Relaxed structures from a DFT study of CHCO adsorbed on Co(0001)

They can include metastable forms and reference structures, such as a clean host or a free molecule. Learned potentials proposed many of the starting structures, and made any amorphous part.

A slab (C2Co64HO, net moment 103 μB), relaxed in rev-vdW-DF2 with the first 32 atoms held:
68
Lattice="9.913 0 0 -4.9565 8.5849 0 0 0 22.5" pbc="T T F"
Co 0 1.431 6
Co 2.478 1.431 6
Co 4.957 1.431 6
Co 7.435 1.431 6
Co -1.239 3.577 6
Co 1.239 3.577 6
Co 3.717 3.577 6
Co 6.196 3.577 6
Co -2.478 5.723 6
Co 0 5.723 6
Co 2.478 5.723 6
Co 4.957 5.723 6
Co -3.717 7.87 6
Co -1.239 7.87 6
Co 1.239 7.87 6
Co 3.717 7.87 6
Co 1.239 0.715 8.001
Co 3.717 0.715 8.001
Co 6.196 0.715 8.001
Co 8.674 0.715 8.001
Co 0 2.862 8.001
Co 2.478 2.862 8.001
Co 4.957 2.862 8.001
Co 7.435 2.862 8.001
Co -1.239 5.008 8.001
Co 1.239 5.008 8.001
Co 3.717 5.008 8.001
Co 6.196 5.008 8.001
Co -2.478 7.154 8.001
Co 0 7.154 8.001
Co 2.478 7.154 8.001
Co 4.957 7.154 8.001
Co 0.003 1.421 10.048
Co 2.486 1.426 10.027
Co 4.966 1.426 10.033
Co 7.442 1.426 10.037
Co -1.234 3.575 10.031
Co 1.246 3.573 10.033
Co 3.723 3.574 10.032
Co 6.204 3.571 10.033
Co -2.473 5.733 10.05
Co 0.007 5.719 10.037
Co 2.485 5.72 10.033
Co 4.965 5.72 10.027
Co -1.245 7.86 10.05
Co 1.244 7.866 10.031
Co 3.727 7.872 10.048
Co -3.707 7.864 10.057
Co 3.745 0.732 11.958
Co 6.212 0.711 11.97
Co 8.694 0.704 12.037
Co 1.257 0.789 12.024
Co 7.447 2.85 11.97
Co 0.003 2.881 11.977
Co 2.483 2.866 11.969
Co 4.962 2.858 11.975
Co -1.228 4.995 11.966
Co 1.246 5.004 11.975
Co 3.716 5.002 11.969
Co 6.195 4.976 11.959
Co 2.463 7.142 11.977
Co 4.903 7.103 12.025
Co 0.017 7.151 11.966
Co -2.454 7.14 12.067
C -3.744 7.888 13.422
C -0.002 0.005 13.45
O -2.83 7.358 14.107
H 9.457 0.268 14.416

A slab (C2Co64HO, net moment 103.1 μB), relaxed in rev-vdW-DF2 with the first 32 atoms held:
68
Lattice="9.913 0 0 -4.9565 8.5849 0 0 0 22.5" pbc="T T F"
Co 0 1.431 6
Co 2.478 1.431 6
Co 4.957 1.431 6
Co 7.435 1.431 6
Co -1.239 3.577 6
Co 1.239 3.577 6
Co 3.717 3.577 6
Co 6.196 3.577 6
Co -2.478 5.723 6
Co 0 5.723 6
Co 2.478 5.723 6
Co 4.957 5.723 6
Co -3.717 7.87 6
Co -1.239 7.87 6
Co 1.239 7.87 6
Co 3.717 7.87 6
Co 1.239 0.715 8.001
Co 3.717 0.715 8.001
Co 6.196 0.715 8.001
Co 8.674 0.715 8.001
Co 0 2.862 8.001
Co 2.478 2.862 8.001
Co 4.957 2.862 8.001
Co 7.435 2.862 8.001
Co -1.239 5.008 8.001
Co 1.239 5.008 8.001
Co 3.717 5.008 8.001
Co 6.196 5.008 8.001
Co -2.478 7.154 8.001
Co 0 7.154 8.001
Co 2.478 7.154 8.001
Co 4.957 7.154 8.001
Co 0.009 1.426 10.042
Co 2.48 1.428 10.041
Co 4.961 1.427 10.032
Co 1.247 3.576 10.024
Co 3.727 3.575 10.038
Co -2.473 5.722 10.032
Co 0.008 5.718 10.031
Co 2.485 5.719 10.035
Co 4.963 5.716 10.038
Co -3.714 7.869 10.041
Co -1.234 7.867 10.033
Co 1.248 7.865 10.031
Co 3.722 7.864 10.024
Co 7.445 1.435 10.057
Co -1.237 3.566 10.057
Co 6.216 3.565 10.053
Co 8.665 0.649 12.023
Co 1.25 0.709 12.03
Co 3.713 0.71 11.969
Co 6.179 0.691 11.963
Co 0.053 2.902 12.023
Co 2.499 2.868 11.974
Co 4.951 2.852 11.971
Co -1.226 5.035 11.963
Co 1.244 5.006 11.968
Co 3.718 5.007 11.979
Co 6.201 5.017 11.971
Co 4.962 7.133 11.974
Co -2.476 7.16 11.969
Co 0.003 7.152 11.971
Co 2.482 7.15 11.968
Co 7.419 2.871 12.078
C 0.02 1.419 13.437
C -1.195 2.121 13.443
O 7.815 2.643 14.143
H 0.498 1.144 14.388
